Relaxed point defects in NaHf3N4 (C2/m)

Each is one defect in a periodic cell, named by the atoms that it adds and removes. Nearby atoms may have rearranged, and its site needn't be the most stable one. Unless it was free, the lattice is the bulk crystal's, which may come from another functional.

One N vacancy (Hf27N35Na9), relaxed in r2SCAN:
71
Lattice="0 -9.6448 0 -6.3769 4.8224 5.5531 -9.649 0 -5.3659" pbc="T T T"
Hf -7.36 -8.005 -4.051
Hf -7.36 -1.64 -4.051
N -8.691 -6.445 -3.253
N -8.691 -3.199 -3.253
N -8.703 0 -3.239
Hf -10.165 -4.822 -2.628
Hf -10.16 -1.598 -2.622
Hf -4.756 0 -2.56
Hf -10.16 1.598 -2.622
N -6.287 -8.048 -2.078
N -6.298 -4.822 -2.069
N -6.287 -1.597 -2.078
N -11.646 -6.415 -2.002
N -11.646 -3.23 -2.002
N -11.646 0 -1.993
Hf -13.072 -4.822 -1.285
Hf -7.688 -6.427 -1.226
Hf -7.688 -3.218 -1.226
Hf -13.025 -1.614 -1.171
Hf -7.68 0 -1.239
Hf -13.025 1.614 -1.171
N -3.714 -6.43 -0.734
N -9.051 -4.822 -0.674
N -3.714 -3.215 -0.734
N -9.049 -1.608 -0.674
N -3.73 0 -0.723
N -9.049 1.608 -0.674
N -14.368 -3.222 -0.598
N -14.382 0 -0.608
N -14.368 3.222 -0.598
Na -5.348 -8.026 0.071
Na -10.687 -6.427 0.124
Na -5.339 -4.822 0.058
Na -10.687 -3.218 0.124
Na -5.348 -1.619 0.071
Na -10.686 0 0.125
Na -16.014 -4.822 0.182
N -1.627 -8.04 0.793
N -1.631 -4.822 0.789
N -1.627 -1.605 0.793
N -6.968 -6.432 0.853
N -6.968 -3.213 0.853
N -12.319 -1.618 0.921
N -6.974 0 0.854
N -12.319 1.618 0.921
Hf -2.991 -6.442 1.337
Hf -2.991 -3.203 1.337
Hf -8.342 -4.822 1.426
Hf -8.341 -1.605 1.42
Hf -2.996 0 1.366
Hf -8.341 1.605 1.42
Hf -13.681 0 1.488
N -4.39 -4.822 2.187
N -4.382 -1.605 2.186
N -9.735 0 2.244
N -4.382 1.605 2.186
N -9.737 -3.226 2.255
N -9.737 3.226 2.255
Hf -5.883 -3.208 2.791
Hf -5.864 0 2.803
Hf -5.883 3.208 2.791
Hf -11.197 -1.615 2.869
Hf -11.197 1.615 2.869
N -7.328 -4.822 3.432
N -7.331 -1.608 3.429
N -7.331 1.608 3.429
Hf -8.72 0 4.247
Hf -8.694 -3.206 4.252
Hf -8.694 3.206 4.252
Na -6.376 -1.599 5.545
Na -6.376 1.599 5.545
